Relaxed crystal structures

ZrC (P63/mmc), relaxed in r2SCAN:
{"group": "P6_3/mmc", "cell": {"a": 3.337, "c": 10.838}, "sites": [["Zr", "2a", 0, 0, 0], ["Zr", "2c", "1/3", "2/3", 0.25], ["C", "4f", "1/3", "2/3", 0.6233]]}

Zr8N7 (Fm-3m), relaxed in r2SCAN:
{"group": "Fm-3m", "cell": {"a": 9.178}, "sites": [["Zr", "24e", 0.2548, 0, 0], ["Zr", "8c", 0.25, 0.25, 0.25], ["N", "4b", 0.5, 0.5, 0.5], ["N", "24d", 0, 0.25, 0.25]]}

Zr3Ta2N4 (P63/mmc), relaxed in r2SCAN:
{"group": "P6_3/mmc", "cell": {"a": 3.164, "c": 25.935}, "sites": [["Zr", "2b", 0, 0, 0.25], ["Zr", "4f", "1/3", "2/3", 0.1448], ["Ta", "4f", "2/3", "1/3", 0.046], ["N", "4e", 0, 0, 0.0923], ["N", "4f", "2/3", "1/3", 0.195]]}

Zr3CN2 (P63/mmc), relaxed in r2SCAN:
{"group": "P6_3/mmc", "cell": {"a": 3.257, "c": 16.185}, "sites": [["Zr", "2b", 0, 0, 0.25], ["Zr", "4f", "1/3", "2/3", 0.0839], ["C", "2a", 0, 0, 0], ["N", "4f", "2/3", "1/3", 0.1643]]}

Zr5CN4 (R-3m), relaxed in r2SCAN:
{"group": "R-3m", "cell": {"a": 3.242, "c": 40.446}, "sites": [["Zr", "3b", 0, 0, 0.5], ["Zr", "6c", 0, 0, 0.367], ["Zr", "6c", 0, 0, 0.1002], ["C", "3a", 0, 0, 0], ["N", "6c", 0, 0, 0.2673], ["N", "6c", 0, 0, 0.1979]]}

Zr5CN4 (R-3m), relaxed in PBEsol:
{"group": "R-3m", "cell": {"a": 3.216, "c": 40.134}, "sites": [["Zr", "3b", 0, 0, 0.5], ["Zr", "6c", 0, 0, 0.367], ["Zr", "6c", 0, 0, 0.1003], ["C", "3a", 0, 0, 0], ["N", "6c", 0, 0, 0.2669], ["N", "6c", 0, 0, 0.1983]]}

ScZr2N3 (P63mc), relaxed in r2SCAN:
{"group": "P6_3mc", "cell": {"a": 3.211, "c": 15.909}, "sites": [["Zr", "2a", 0, 0, 0.25], ["Zr", "2b", "1/3", "2/3", 0.084], ["Sc", "2b", "1/3", "2/3", 0.4148], ["N", "2a", 0, 0, 0.0006], ["N", "2b", "2/3", "1/3", 0.1614], ["N", "2b", "2/3", "1/3", 0.3383]]}

Zr5CN4 (I4/m), relaxed in r2SCAN:
{"group": "I4/m", "cell": {"a": 7.294, "c": 4.611}, "sites": [["Zr", "2a", 0, 0, 0], ["Zr", "8h", 0.2025, 0.4022, 0], ["C", "2b", 0, 0, 0.5], ["N", "8h", 0.1008, 0.6997, 0]]}

Zr5CN4 (C2/m), relaxed in r2SCAN:
{"group": "C2/m", "cell": {"a": 10.812, "b": 3.264, "c": 7.992, "beta": 119.53}, "sites": [["Zr", "2c", 0, 0, 0.5], ["Zr", "4i", 0.1956, 0, 0.2971], ["Zr", "4i", 0.6005, 0, 0.9039], ["C", "2a", 0, 0, 0], ["N", "4i", 0.4007, 0, 0.598], ["N", "4i", 0.8013, 0, 0.2059]]}

Zr5CN4 (P63/mmc), relaxed in r2SCAN:
{"group": "P6_3/mmc", "cell": {"a": 3.251, "c": 26.845}, "sites": [["Zr", "4f", "1/3", "2/3", 0.0489], ["Zr", "4e", 0, 0, 0.1504], ["Zr", "2d", "2/3", "1/3", 0.25], ["C", "2a", 0, 0, 0], ["N", "4f", "2/3", "1/3", 0.1025], ["N", "4f", "1/3", "2/3", 0.1975]]}
